Relaxed structures from a DFT study of these cases:
- an O vacancy with added NH near the interface of amorphous SiO2 on amorphous InGaZnO4 (model 2)
- an O vacancy near the interface of amorphous SiO2 on amorphous InGaZnO4 (model 2)

They can include metastable forms and reference structures, such as a clean host or a free molecule. Learned potentials proposed many of the starting structures, and made any amorphous part.

A periodic cell (Ga20HIn20NO149Si35Zn20, charge +1, net moment 1 μB), relaxed in HSE06:
246
Lattice="11 0 0 0 11 0 0 0 26.7144" pbc="T T T"
O 6.966 1.44 0.131
In 8.357 5.742 0.082
In 0.004 9.044 0.076
O 3.526 9.068 0.126
Zn 9.025 1.156 0.204
O 7.23 3.93 0.549
Zn 10.714 3.529 0.614
O 6.701 6.896 0.748
Zn 5.88 0.136 0.916
O 6.798 9.46 0.925
O 9.752 10.556 0.987
Ga 2.554 10.532 1.099
Zn 2.692 7.572 1.223
O 9.774 7.849 1.333
Zn 2.353 2.574 1.716
O 3.975 6.26 1.74
O 4.244 0.026 1.795
O 9.519 2.404 1.766
O 1.482 9.179 1.819
O 1 4.077 2.029
O 9.063 5.336 2.077
O 1.65 0.86 2.158
Zn 10.724 6.556 2.347
In 8.506 9.229 2.251
Zn 10.574 0.741 2.416
In 7.903 3.428 2.582
In 5.741 6.655 2.61
O 3.492 3.327 3.018
O 1.502 6.834 2.961
In 2.848 5.257 3.203
O 6.62 2.01 3.385
O 7.472 7.633 3.458
Ga 4.573 10.251 3.459
O 8.936 10.792 3.537
Ga 1.677 8.585 3.636
O 6.763 5.066 3.654
O 3.569 8.739 3.747
In 0.077 3.593 3.805
Ga 8.502 5.982 3.811
O 6.36 10.178 3.803
Zn 4.819 2.378 4.012
O 0.159 1.622 4.226
Zn 1.927 0.811 4.251
Ga 7.38 0.651 4.403
O 9.159 4.051 4.379
O 10.073 6.712 4.422
O 3.878 0.601 4.507
O 4.439 6.232 4.47
O 0.956 9.985 4.632
Zn 10.102 0.08 5.127
O 1.539 4.635 5.082
Zn 6.898 8.669 5.12
Ga 5.756 5.119 5.332
Ga 3.734 7.676 5.508
O 8.628 1.321 5.638
O 4.595 3.623 5.606
O 1.822 7.755 5.575
O 5.042 8.966 6.013
Ga 2.779 3.585 6.084
In 0.271 6.335 6.082
O 6.657 6.71 6.147
O 8.31 9.553 6.127
O 2.338 1.785 6.243
O 6.177 0.943 6.266
In 9.011 3.223 6.367
O 7.066 4.215 6.428
In 4.338 0.011 6.502
Ga 1.123 9.467 6.472
O 10.989 10.94 6.913
O 9.568 5.306 7.083
O 3.975 6.666 7.146
Zn 7.87 0.37 7.268
Zn 6.158 2.67 7.252
Ga 7.762 5.792 7.321
O 2.717 9.86 7.293
Ga 0.864 1.48 7.363
O 10.85 2.999 7.355
Zn 5.597 7.72 7.521
O 10.905 8.299 7.453
Ga 9.102 8.839 7.572
O 2.8 4.041 7.853
O 8.073 2.256 8.146
O 1.07 6.082 8.202
Ga 2.939 5.833 8.377
O 8.28 7.393 8.356
Zn 10.898 4.524 8.541
O 4.445 0.571 8.588
Zn 3.329 2.398 8.789
O 8.426 10.124 8.792
O 1.613 1.423 9.036
O 5.42 3.057 8.992
O 7.12 5.342 9.071
O 5.472 8.719 9.089
Ga 0.657 7.772 9.238
In 3.591 9.667 9.178
O 2.581 7.739 9.662
Ga 8.636 2.692 9.815
Ga 8.695 6.207 9.835
Ga 5.629 4.643 9.883
O 3.906 5.476 9.988
O 0.49 9.531 10.011
Zn 9.887 10.621 10.009
O 9.492 4.41 10.092
In 7.121 9.021 10.249
O 10.004 1.549 10.279
O 10.352 7.022 10.306
In 5.321 1.335 10.377
Ga 0.778 2.027 10.526
O 3.629 2.488 10.764
O 1.159 3.81 10.926
O 7.357 2.175 11.1
O 3.499 10.503 11.085
Ga 3.55 7.09 11.225
O 7.859 7.182 11.182
O 6.146 10.635 11.335
Ga 2.991 4.063 11.444
O 8.774 9.779 11.53
O 5.826 4.764 11.712
In 1.557 10.01 11.701
Zn 10.701 4.781 11.792
O 5.204 7.79 11.863
O 1.054 1.047 12.041
O 2.816 5.741 12.331
In 9.633 7.96 12.282
In 7.729 0.454 12.413
O 2.67 8.309 12.451
Zn 6.753 3.387 12.66
In 4.482 9.6 12.714
In 6.64 6.443 12.754
O 10.708 6.293 12.932
O 3.357 3.375 13.18
Zn 1.413 7.016 13.326
O 0.269 9.132 13.287
O 6.246 1.76 13.512
H 9.888 2.473 13.467
O 10.039 3.445 13.475
O 7.855 4.796 13.545
In 2.182 1.715 13.586
O 9.121 0.884 13.802
O 8.126 7.624 13.827
O 2.38 10.616 13.879
In 3.529 5.077 14.267
O 5.502 10.454 14.254
O 5.29 6.26 14.438
Si 8.983 4.194 14.544
Si 1.073 9.872 14.517
Si 5.623 0.966 14.791
Si 9.53 0.09 15.142
O 4.154 1.564 15.226
O 2.219 6.43 15.151
O 8.779 9.668 15.207
O 0.138 10.987 15.181
O 1.82 2.703 15.321
Si 8.145 8.205 15.337
O 8.199 3.11 15.452
N 9.831 5.063 15.744
Si 5.311 7.255 15.746
O 4.031 8.236 15.66
O 1.449 8.829 15.672
O 6.61 8.163 15.851
O 6.564 1.188 16.1
Si 3.181 2.53 16.114
Si 2.541 7.733 16.084
O 3.955 4.027 16.201
O 9.147 0.884 16.482
Si 7.942 1.935 16.531
O 8.973 7.399 16.459
O 5.122 6.259 17.003
Si 9.367 5.979 17.122
Si 4.673 4.797 17.491
O 2.966 1.995 17.583
O 2.522 7.545 17.667
O 5.919 3.933 17.94
O 8.181 5.207 17.915
O 7.997 2.535 18.022
O 10.499 6.276 18.23
O 0.653 0.837 18.429
Si 7.415 3.936 18.557
O 3.621 4.872 18.68
Si 1.921 1.815 18.79
Si 2.564 7.951 19.234
O 1.35 3.236 19.284
O 9.835 9.808 19.302
O 2.98 9.487 19.475
Si 10.807 0.09 19.605
Si 10.839 6.608 19.783
O 1.124 7.574 19.829
O 2.867 1.117 19.901
O 3.637 7.073 20.042
O 7.403 3.96 20.16
Si 3.779 5.483 20.184
O 9.882 1.172 20.394
O 0.108 5.195 20.542
O 9.688 7.478 20.523
Si 2.547 10.658 20.516
O 0.951 10.567 20.637
Si 1.232 4.033 20.689
Si 9.275 9.034 20.659
O 5.239 5.255 20.752
O 7.687 9.09 21.006
O 2.633 4.768 21.053
Si 6.49 4.49 21.395
Si 9.367 0.633 21.84
O 0.963 2.901 21.806
O 7.751 0.572 21.95
O 9.813 10.03 21.876
O 3.202 10.578 21.958
O 5.887 3.263 22.25
O 7.315 5.525 22.279
O 5.641 9.901 22.332
Si 7.229 10.043 22.264
O 10.02 1.561 22.98
Si 4.396 10.647 23.019
Si 0.446 2.301 23.205
O 4.886 1.128 23.412
O 9.599 5.019 23.424
O 8.803 7.432 23.395
Si 8.242 5.913 23.538
Si 5.318 2.658 23.616
O 7.832 9.754 23.749
O 1.377 1.253 24.035
O 3.965 3.395 24.176
O 0.458 3.515 24.25
O 0.927 6.033 24.294
Si 8.862 8.686 24.413
O 3.877 9.923 24.353
Si 10.76 4.928 24.515
O 6.466 2.851 24.753
O 3.218 7.366 24.79
O 7.526 5.656 24.93
O 10.297 9.188 24.87
Si 2.059 6.398 25.386
Si 4.001 8.674 25.355
O 5.582 8.341 25.461
Si 1.215 1.296 25.66
Si 3.469 3.551 25.703
O 8.161 8.185 25.817
O 2.768 4.988 25.906
O 10.214 4.939 26.061
O 10.798 1.851 26.203
O 2.385 2.398 26.249
O 1.548 10.841 26.268
Si 6.359 2.904 26.37
O 1.323 7.168 26.598
Si 6.734 8.24 26.557
O 4.758 3.19 26.662

A periodic cell (Ga20HIn20NO149Si35Zn20, charge +4), relaxed in HSE06:
246
Lattice="11 0 0 0 11 0 0 0 26.7144" pbc="T T T"
O 6.968 1.477 0.121
In 8.369 5.814 0.07
O 3.476 9.057 0.054
Zn 9.018 1.149 0.176
O 7.209 3.975 0.534
Zn 10.72 3.529 0.555
O 6.652 6.923 0.703
Zn 5.849 0.165 0.851
O 6.747 9.476 0.888
O 9.732 10.519 0.925
Ga 2.53 10.501 1.046
Zn 2.678 7.557 1.16
O 9.728 7.774 1.197
Zn 2.372 2.534 1.694
O 3.926 6.247 1.74
O 9.562 2.404 1.794
O 1.468 9.139 1.786
O 4.223 10.989 1.751
O 1.019 4.05 1.988
O 1.628 0.826 2.123
O 9.049 5.325 2.056
In 8.481 9.168 2.146
Zn 10.705 6.56 2.291
Zn 10.575 0.665 2.363
In 7.884 3.437 2.518
In 5.709 6.639 2.57
O 1.449 6.801 3.013
O 3.458 3.281 3.061
In 2.801 5.215 3.168
O 6.617 1.992 3.314
O 7.43 7.629 3.406
Ga 4.557 10.225 3.416
O 8.956 10.712 3.462
O 6.739 5.061 3.645
Ga 1.676 8.569 3.589
In 10.998 3.466 3.672
Ga 8.466 5.984 3.761
O 3.557 8.711 3.756
O 6.334 10.16 3.825
Zn 4.833 2.345 4.005
Ga 7.436 0.61 4.221
Zn 1.907 0.748 4.193
O 0.137 1.537 4.24
O 9.139 4.025 4.341
O 10.004 6.779 4.351
O 3.852 0.579 4.456
O 4.41 6.194 4.489
O 0.961 9.916 4.646
O 1.495 4.553 5.06
Zn 6.89 8.645 5.106
Zn 10.069 10.985 5.108
Ga 5.755 5.119 5.326
Ga 3.725 7.638 5.509
O 8.553 1.247 5.574
O 4.608 3.593 5.636
O 1.814 7.691 5.643
In 0.274 6.246 5.873
Ga 2.77 3.507 6.024
O 5.005 8.938 6.04
O 8.326 9.514 6.119
O 6.669 6.738 6.16
O 6.058 0.988 6.348
O 2.345 1.711 6.256
In 8.944 3.153 6.288
In 4.273 0.012 6.457
O 7.067 4.242 6.453
Ga 1.139 9.391 6.49
O 9.626 5.268 6.928
O 10.944 10.847 6.906
Zn 7.735 0.325 7.18
O 3.959 6.625 7.214
Ga 0.83 1.391 7.308
Zn 6.049 2.728 7.253
O 10.756 2.866 7.335
Ga 7.835 5.822 7.269
O 2.702 9.89 7.328
Zn 5.571 7.703 7.535
O 10.967 8.304 7.598
Ga 9.176 8.866 7.559
O 2.751 3.926 7.829
O 7.944 2.223 8.122
Zn 10.906 4.482 8.329
Ga 2.922 5.682 8.34
O 8.513 7.327 8.336
O 1.093 6.034 8.378
O 4.432 0.634 8.639
Zn 3.247 2.29 8.789
O 8.369 10.12 8.755
O 1.567 1.278 9.013
O 7.049 5.505 9.046
O 5.332 3.174 9.067
O 5.447 8.727 9.108
In 3.616 9.739 9.185
Ga 0.613 7.673 9.319
Ga 8.594 2.725 9.725
Ga 8.663 6.227 9.845
O 2.47 7.965 9.825
O 9.425 4.433 9.872
Ga 5.646 4.766 9.915
Zn 9.781 10.713 9.959
O 3.843 5.473 10.06
O 9.955 1.599 10.207
In 7.069 9.187 10.223
In 5.404 1.464 10.322
O 0.056 9.275 10.342
Ga 0.719 2.03 10.432
O 1.304 3.789 10.629
O 10.464 6.757 10.62
O 3.606 2.393 10.984
O 7.381 2.296 11.147
O 7.904 7.362 11.132
O 3.409 10.548 11.129
Ga 3.006 4.195 11.345
Zn 10.881 4.91 11.265
Ga 3.401 7.221 11.284
O 6.072 10.769 11.355
O 8.66 9.995 11.531
In 1.478 10.009 11.621
O 5.958 4.902 11.742
O 1.012 1.054 11.946
O 5.091 7.86 11.883
In 9.627 8.261 12.182
O 2.552 5.869 12.303
In 7.666 0.58 12.471
O 2.604 8.414 12.601
Zn 7.016 3.595 12.685
In 6.645 6.65 12.701
In 4.431 9.682 12.732
In 2.662 1.738 12.915
O 10.553 4.132 12.994
O 3.476 3.623 13.14
O 0.254 9.345 13.338
O 8.116 5.099 13.547
O 10.39 6.691 13.544
Zn 1.287 7.236 13.474
O 6.412 2.057 13.712
O 7.97 8.011 13.737
Si 9.716 5.216 13.76
O 2.458 10.84 13.866
O 8.8 0.724 14.112
O 5.574 10.636 14.144
In 3.533 5.347 14.159
O 5.34 6.399 14.438
Si 1.138 10.127 14.498
Si 5.668 1.1 14.764
O 1.832 2.621 14.926
O 0.145 0.193 15.215
O 4.212 1.696 15.172
H 1.045 2.15 15.237
O 2.19 6.588 15.177
Si 9.538 0.003 15.291
Si 8.132 8.212 15.323
O 1.54 9.06 15.636
O 9.05 9.496 15.6
N 9.976 4.785 15.691
O 4.075 8.341 15.696
Si 5.335 7.337 15.791
Si 3.129 2.591 15.944
O 10.426 3.714 15.944
O 6.647 8.231 15.978
O 3.775 4.117 16.123
O 8.844 6.986 16.12
Si 2.554 7.909 16.093
O 6.474 1.085 16.228
O 9.136 0.79 16.699
O 5.084 6.27 16.983
Si 7.753 1.384 17.054
Si 9.319 5.873 17.136
O 2.628 2.045 17.321
Si 4.571 4.816 17.429
O 8.201 4.913 17.741
O 2.469 7.657 17.656
O 5.836 3.892 17.782
O 7.798 2.374 18.242
O 10.392 6.309 18.202
O 0.507 0.853 18.371
Si 7.248 3.887 18.562
Si 1.776 1.837 18.68
O 3.584 4.856 18.661
O 1.242 3.257 19.21
Si 2.502 7.994 19.245
O 9.784 9.808 19.274
O 2.937 9.512 19.514
Si 10.731 0.107 19.602
O 2.835 1.142 19.672
Si 10.77 6.623 19.795
O 1.048 7.585 19.79
O 3.562 7.07 20.004
O 7.263 4.061 20.124
Si 3.688 5.485 20.178
O 9.772 1.183 20.35
O 0.005 5.182 20.483
O 9.6 7.484 20.485
Si 2.518 10.759 20.465
Si 1.131 4.015 20.649
Si 9.204 9.048 20.641
O 0.921 10.672 20.609
O 5.123 5.264 20.794
O 7.615 9.114 20.949
O 2.518 4.77 21.001
Si 6.384 4.523 21.437
O 0.879 2.865 21.741
Si 9.282 0.646 21.817
O 9.763 10.049 21.828
O 7.666 0.582 21.887
O 3.191 10.825 21.891
O 5.843 3.239 22.232
Si 7.138 10.056 22.218
O 7.243 5.542 22.285
O 5.552 9.904 22.258
O 9.947 1.564 22.947
Si 4.349 10.684 22.991
Si 0.384 2.288 23.171
O 8.734 7.465 23.336
O 9.556 5.053 23.384
O 4.935 1.098 23.489
Si 8.2 5.943 23.528
Si 5.31 2.65 23.63
O 7.766 9.783 23.688
O 1.32 1.245 23.996
O 3.939 3.373 24.156
O 0.404 3.516 24.19
O 0.897 6.024 24.247
O 3.76 9.883 24.245
Si 8.8 8.717 24.359
Si 10.719 4.933 24.473
O 6.463 2.905 24.742
O 3.197 7.326 24.744
O 10.245 9.21 24.792
O 7.512 5.697 24.931
Si 2.031 6.371 25.343
Si 3.947 8.664 25.28
O 5.537 8.385 25.393
Si 1.179 1.28 25.624
Si 3.441 3.532 25.683
O 8.104 8.237 25.768
O 2.725 4.963 25.88
O 10.19 4.937 26.024
O 10.768 1.849 26.171
O 2.363 2.365 26.221
O 1.497 10.82 26.231
Si 6.348 2.94 26.358
Si 6.673 8.265 26.503
O 4.734 3.185 26.646
O 1.297 7.155 26.555
In 10.983 9.021 26.692

A periodic cell (Ga20HIn20NO149Si35Zn20, charge +1, net moment 1 μB), relaxed in HSE06:
246
Lattice="11 0 0 0 11 0 0 0 26.7144" pbc="T T T"
O 6.954 1.436 0.147
In 8.35 5.722 0.055
In 0.002 9.059 0.071
O 3.538 9.085 0.129
Zn 9.012 1.17 0.206
O 7.221 3.931 0.542
Zn 10.714 3.533 0.613
O 6.715 6.891 0.729
Zn 5.876 0.119 0.928
O 6.821 9.461 0.907
O 9.751 10.574 0.976
Ga 2.547 10.554 1.099
Zn 2.69 7.601 1.231
O 9.783 7.875 1.34
Zn 2.339 2.596 1.733
O 3.981 6.284 1.718
O 4.232 0.049 1.794
O 9.509 2.42 1.754
O 1.47 9.202 1.809
O 0.989 4.103 2.026
O 9.06 5.354 2.062
O 1.636 0.88 2.153
Zn 10.729 6.56 2.326
In 8.516 9.255 2.255
Zn 10.565 0.769 2.417
In 7.907 3.455 2.589
In 5.748 6.676 2.59
O 1.503 6.859 2.948
O 3.486 3.36 3.017
In 2.858 5.293 3.195
O 6.612 2.051 3.386
O 7.473 7.665 3.445
Ga 4.561 10.288 3.467
O 8.933 10.837 3.525
O 6.769 5.099 3.645
Ga 1.642 8.617 3.629
O 3.538 8.782 3.728
In 0.087 3.64 3.82
Ga 8.505 6.015 3.801
O 6.356 10.219 3.771
Zn 4.814 2.42 4.019
Zn 1.918 0.849 4.249
O 0.158 1.667 4.225
Ga 7.373 0.689 4.396
O 9.163 4.086 4.382
O 4.448 6.282 4.433
O 10.077 6.733 4.419
O 3.866 0.644 4.503
O 0.928 10.03 4.616
Zn 10.093 0.127 5.126
O 1.541 4.681 5.089
Zn 6.885 8.707 5.101
Ga 5.752 5.171 5.322
Ga 3.717 7.736 5.458
O 8.622 1.366 5.63
O 4.59 3.678 5.603
O 1.792 7.805 5.552
O 5.029 9.029 5.972
Ga 2.781 3.644 6.101
In 0.261 6.368 6.099
O 6.646 6.757 6.146
O 8.312 9.584 6.091
O 2.343 1.844 6.242
O 6.165 0.986 6.253
In 9.015 3.27 6.377
O 7.06 4.261 6.408
In 4.321 0.073 6.507
Ga 1.104 9.509 6.457
O 10.993 10.995 6.911
O 9.559 5.351 7.122
O 3.948 6.721 7.061
Zn 6.146 2.72 7.245
Zn 7.857 0.414 7.254
Ga 7.742 5.827 7.322
O 2.701 9.911 7.27
Ga 0.878 1.528 7.363
O 10.853 3.046 7.382
Zn 5.55 7.772 7.488
O 10.886 8.347 7.452
Ga 9.075 8.861 7.546
O 2.812 4.119 7.867
O 8.038 2.306 8.11
O 1.072 6.13 8.196
Ga 2.961 5.929 8.353
O 8.233 7.443 8.372
O 4.415 0.633 8.595
Zn 10.94 4.554 8.601
Zn 3.336 2.508 8.839
O 8.4 10.155 8.754
O 1.645 1.48 9.036
O 5.423 3.081 9.005
O 7.153 5.317 9.064
O 5.423 8.768 9.057
Ga 0.65 7.827 9.234
In 3.544 9.734 9.168
O 2.563 7.792 9.618
Ga 8.593 2.722 9.78
Ga 8.699 6.198 9.819
Ga 5.628 4.674 9.894
O 4.085 5.714 9.855
O 0.504 9.572 10.043
Zn 9.875 10.608 9.973
O 9.947 1.54 10.137
O 9.464 4.41 10.146
In 7.111 9.003 10.175
O 10.333 7.065 10.279
In 5.278 1.363 10.404
Ga 0.68 2.035 10.459
O 3.694 2.659 10.822
O 1.046 3.835 10.831
O 7.368 2.145 11.089
Ga 3.599 7.111 11.137
O 3.468 10.599 11.063
O 7.851 7.173 11.161
O 6.107 10.618 11.272
O 8.752 9.758 11.478
Ga 2.751 3.956 11.613
O 5.938 4.75 11.733
O 5.218 7.834 11.834
In 1.55 10.125 11.753
Zn 10.605 4.665 11.914
O 0.865 1.094 11.997
In 9.632 7.941 12.229
O 2.907 5.73 12.258
In 7.676 0.407 12.356
O 2.687 8.349 12.389
In 4.485 9.653 12.634
Zn 6.872 3.362 12.662
In 6.588 6.462 12.692
O 10.732 6.279 12.921
Zn 1.424 7.081 13.191
O 0.224 9.078 13.283
O 6.122 1.776 13.403
O 2.677 3.415 13.376
O 10.438 3.264 13.576
O 8.11 4.503 13.664
In 1.206 1.917 13.829
O 8.089 7.498 13.785
O 2.135 10.776 13.868
O 8.608 0.368 14.089
O 5.412 10.465 14.228
In 3.441 5.079 14.26
O 5.253 6.202 14.399
Si 9.257 3.798 14.535
Si 0.958 9.894 14.512
Si 5.519 1 14.699
O 2.096 6.443 15.126
O 10.938 10.983 15.147
O 4.079 1.599 15.168
Si 8.101 7.902 15.342
Si 9.341 10.716 15.322
H 0.088 5.151 15.498
O 9.093 9.135 15.521
O 8.615 2.82 15.642
O 3.97 8.204 15.572
O 1.629 2.606 15.68
Si 5.249 7.228 15.688
O 1.402 8.887 15.682
N 10.132 4.895 15.761
O 6.562 8.13 15.784
O 6.474 1.258 15.993
Si 2.475 7.756 16.036
Si 3.142 2.468 16.132
O 3.896 4.011 16.172
O 8.617 6.761 16.364
Si 7.907 1.684 16.579
O 8.889 0.421 16.692
O 5.048 6.258 16.959
Si 9.438 5.707 17.223
Si 4.694 4.761 17.427
O 3.132 1.955 17.642
O 2.489 7.548 17.619
O 6.041 3.998 17.772
O 7.809 2.217 18.095
O 8.521 4.726 18.052
O 10.534 6.346 18.188
O 0.732 0.823 18.417
Si 7.402 3.683 18.582
O 3.726 4.778 18.686
Si 2.013 1.793 18.79
Si 2.594 7.949 19.185
O 1.414 3.219 19.26
O 9.881 9.797 19.283
O 3.01 9.482 19.437
Si 10.859 0.08 19.581
Si 10.881 6.618 19.778
O 1.173 7.562 19.826
O 3.692 7.056 19.934
O 2.904 1.103 19.95
O 7.281 3.785 20.166
Si 3.826 5.475 20.155
O 9.934 1.167 20.364
O 0.127 5.173 20.471
O 9.721 7.478 20.504
Si 2.579 10.626 20.512
Si 9.31 9.041 20.643
O 0.984 10.533 20.619
Si 1.27 4.027 20.658
O 5.264 5.292 20.787
O 2.649 4.803 21.017
O 7.722 9.096 20.987
Si 6.469 4.444 21.409
Si 9.407 0.639 21.814
O 1.001 2.916 21.792
O 7.79 0.577 21.924
O 9.848 10.034 21.857
O 3.224 10.495 21.953
O 7.39 5.449 22.225
Si 7.265 10.051 22.25
O 5.823 3.265 22.282
O 5.677 9.913 22.326
O 10.053 1.579 22.945
Si 4.411 10.622 23.016
Si 0.478 2.313 23.193
O 4.851 1.117 23.405
O 9.648 5.026 23.4
O 8.793 7.421 23.358
Si 8.272 5.887 23.505
Si 5.276 2.642 23.643
O 7.869 9.756 23.73
O 1.391 1.257 24.031
O 3.929 3.381 24.202
O 0.494 3.524 24.239
O 0.951 6.042 24.296
Si 8.879 8.665 24.392
O 3.894 9.906 24.351
Si 10.79 4.933 24.51
O 6.434 2.827 24.768
O 3.239 7.357 24.809
O 7.544 5.621 24.887
O 10.318 9.151 24.85
Si 2.069 6.404 25.405
Si 4.016 8.671 25.367
O 5.598 8.341 25.457
Si 1.205 1.302 25.657
Si 3.451 3.551 25.732
O 8.174 8.161 25.791
O 2.76 4.991 25.934
O 10.222 4.939 26.047
O 10.783 1.86 26.181
O 2.365 2.401 26.267
O 1.541 10.847 26.262
Si 6.342 2.895 26.386
Si 6.755 8.239 26.546
O 1.323 7.182 26.603
O 4.743 3.189 26.683

A periodic cell (Ga20HIn20NO149Si35Zn20, charge +4, net moment 2 μB), relaxed in HSE06:
246
Lattice="11 0 0 0 11 0 0 0 26.7144" pbc="T T T"
O 6.971 1.473 0.125
In 8.367 5.809 0.065
O 3.474 9.055 0.051
Zn 9.019 1.147 0.176
Zn 10.725 3.527 0.547
O 7.208 3.971 0.534
O 6.649 6.918 0.702
Zn 5.849 0.161 0.852
O 6.746 9.472 0.886
O 9.731 10.517 0.926
Ga 2.53 10.496 1.045
Zn 2.676 7.556 1.155
O 9.726 7.774 1.193
Zn 2.379 2.526 1.693
O 3.92 6.247 1.74
O 9.57 2.407 1.8
O 1.468 9.132 1.786
O 4.223 10.981 1.752
O 1.025 4.045 1.981
O 1.63 0.82 2.124
O 9.047 5.323 2.051
In 8.478 9.165 2.146
Zn 10.701 6.562 2.287
Zn 10.577 0.654 2.364
In 7.881 3.434 2.516
In 5.703 6.638 2.568
O 1.44 6.795 3.025
O 3.465 3.278 3.055
In 2.796 5.209 3.164
O 6.619 1.989 3.315
O 7.424 7.628 3.403
Ga 4.556 10.221 3.418
O 8.954 10.707 3.463
In 10.987 3.45 3.649
O 6.736 5.059 3.642
Ga 1.675 8.567 3.589
Ga 8.459 5.983 3.754
O 3.554 8.707 3.759
O 6.333 10.157 3.828
Zn 4.833 2.341 4.005
Ga 7.434 0.607 4.225
Zn 1.907 0.743 4.199
O 0.135 1.528 4.237
O 9.14 4.025 4.337
O 9.992 6.788 4.341
O 3.853 0.575 4.458
O 4.407 6.19 4.49
O 0.962 9.909 4.65
O 1.495 4.544 5.05
Zn 6.892 8.643 5.109
Zn 10.067 10.977 5.11
Ga 5.755 5.117 5.325
Ga 3.723 7.633 5.512
O 8.556 1.244 5.574
O 4.609 3.59 5.636
O 1.809 7.683 5.653
In 0.274 6.231 5.838
Ga 2.77 3.505 6.022
O 5.004 8.934 6.04
O 8.329 9.512 6.125
O 6.668 6.737 6.159
O 6.062 0.985 6.345
O 2.342 1.711 6.251
In 8.948 3.152 6.285
In 4.278 0.007 6.458
O 7.071 4.242 6.45
Ga 1.14 9.388 6.498
O 9.634 5.269 6.915
O 10.946 10.848 6.906
Zn 7.738 0.323 7.183
O 3.958 6.623 7.218
Ga 0.83 1.392 7.309
Zn 6.052 2.726 7.252
O 10.755 2.867 7.34
Ga 7.84 5.822 7.264
O 2.705 9.891 7.33
Zn 5.571 7.702 7.537
O 10.973 8.318 7.623
Ga 9.18 8.867 7.567
O 2.745 3.926 7.826
O 7.943 2.222 8.122
Zn 10.908 4.489 8.324
Ga 2.92 5.681 8.342
O 8.523 7.319 8.33
O 1.096 6.033 8.407
O 4.435 0.64 8.64
Zn 3.249 2.295 8.791
O 8.368 10.117 8.763
O 1.57 1.279 9.013
O 7.047 5.508 9.041
O 5.33 3.179 9.063
O 5.446 8.735 9.104
In 3.616 9.747 9.19
Ga 0.611 7.672 9.333
Ga 8.594 2.726 9.724
Ga 8.659 6.228 9.845
O 2.462 7.985 9.843
O 9.424 4.434 9.871
Ga 5.643 4.772 9.91
Zn 9.774 10.715 9.974
O 3.84 5.478 10.061
O 9.956 1.601 10.207
In 7.06 9.196 10.232
In 5.405 1.472 10.324
Ga 0.721 2.027 10.433
O 0.037 9.266 10.376
O 1.303 3.785 10.644
O 10.459 6.752 10.631
O 3.608 2.402 10.987
O 7.381 2.301 11.146
O 7.901 7.371 11.124
O 3.409 10.555 11.134
Zn 10.879 4.906 11.267
Ga 3.399 7.232 11.293
Ga 3.005 4.203 11.351
O 6.068 10.779 11.36
O 8.65 10.006 11.543
In 1.482 10.006 11.628
O 5.955 4.911 11.738
O 1.011 1.051 11.948
O 5.093 7.875 11.878
In 9.629 8.27 12.173
O 2.551 5.876 12.305
In 7.66 0.588 12.484
O 2.613 8.42 12.616
Zn 7.01 3.604 12.679
In 6.639 6.662 12.695
In 4.432 9.694 12.741
In 2.659 1.744 12.915
O 10.547 4.134 13.008
O 3.468 3.629 13.148
O 0.265 9.339 13.353
O 8.111 5.113 13.533
O 10.384 6.697 13.55
Zn 1.283 7.252 13.493
O 6.407 2.071 13.706
Si 9.705 5.23 13.748
O 7.97 8.014 13.726
O 2.465 10.846 13.869
O 8.797 0.749 14.126
O 5.587 10.649 14.147
In 3.528 5.356 14.164
O 5.338 6.409 14.433
Si 1.147 10.134 14.506
Si 5.674 1.116 14.767
O 1.828 2.606 14.93
O 0.149 0.207 15.208
O 4.216 1.703 15.176
O 2.202 6.61 15.179
Si 9.543 0.009 15.29
H 1.062 2.105 15.251
Si 8.143 8.213 15.311
O 9.063 9.497 15.574
N 10.006 4.792 15.717
O 4.09 8.357 15.705
O 1.554 9.081 15.654
Si 5.342 7.342 15.791
Si 3.128 2.595 15.945
O 10.32 3.639 15.964
O 6.662 8.226 15.975
O 3.769 4.122 16.123
O 8.871 6.998 16.107
Si 2.567 7.925 16.101
O 6.489 1.116 16.224
O 9.142 0.76 16.715
Si 7.776 1.411 17.04
O 5.083 6.274 16.979
Si 9.326 5.881 17.119
O 2.634 2.045 17.322
Si 4.571 4.82 17.428
O 2.482 7.663 17.662
O 5.839 3.896 17.772
O 8.185 4.972 17.756
O 7.843 2.422 18.207
O 10.404 6.305 18.186
O 0.51 0.849 18.369
Si 7.252 3.913 18.552
Si 1.779 1.834 18.679
O 3.59 4.857 18.663
O 1.238 3.253 19.206
Si 2.504 7.994 19.252
O 9.788 9.803 19.269
O 2.938 9.511 19.525
Si 10.732 0.103 19.598
O 2.835 1.142 19.674
Si 10.769 6.618 19.781
O 1.047 7.581 19.788
O 3.561 7.068 20.013
O 7.252 4.057 20.117
Si 3.685 5.483 20.182
O 9.768 1.178 20.344
O -0.001 5.178 20.473
O 9.597 7.478 20.472
Si 2.517 10.761 20.47
Si 1.125 4.012 20.644
Si 9.202 9.042 20.633
O 0.919 10.674 20.611
O 5.115 5.258 20.809
O 7.614 9.107 20.943
O 2.511 4.767 20.998
Si 6.383 4.516 21.435
O 0.873 2.862 21.737
Si 9.28 0.639 21.811
O 9.76 10.042 21.823
O 7.664 0.576 21.882
O 3.188 10.834 21.897
O 5.85 3.229 22.232
Si 7.136 10.049 22.211
O 7.245 5.535 22.281
O 5.548 9.9 22.251
O 9.945 1.558 22.942
Si 4.35 10.681 22.99
Si 0.38 2.283 23.166
O 8.735 7.459 23.332
O 9.556 5.048 23.38
O 4.942 1.09 23.495
Si 8.2 5.937 23.523
Si 5.314 2.643 23.63
O 7.76 9.775 23.683
O 1.316 1.239 23.993
O 3.942 3.366 24.154
O 0.401 3.51 24.188
O 0.898 6.017 24.244
O 3.759 9.876 24.242
Si 8.796 8.713 24.355
Si 10.719 4.928 24.469
O 6.467 2.9 24.743
O 3.197 7.32 24.745
O 10.24 9.21 24.788
O 7.512 5.692 24.927
Si 2.031 6.365 25.341
Si 3.946 8.66 25.277
O 5.536 8.38 25.392
Si 1.177 1.274 25.621
Si 3.442 3.525 25.679
O 8.102 8.232 25.765
O 2.725 4.955 25.878
O 10.189 4.934 26.02
O 10.767 1.845 26.17
O 2.363 2.358 26.217
O 1.493 10.815 26.231
Si 6.348 2.934 26.358
Si 6.672 8.26 26.502
O 4.734 3.178 26.645
O 1.295 7.148 26.553
In 10.98 9.019 26.687
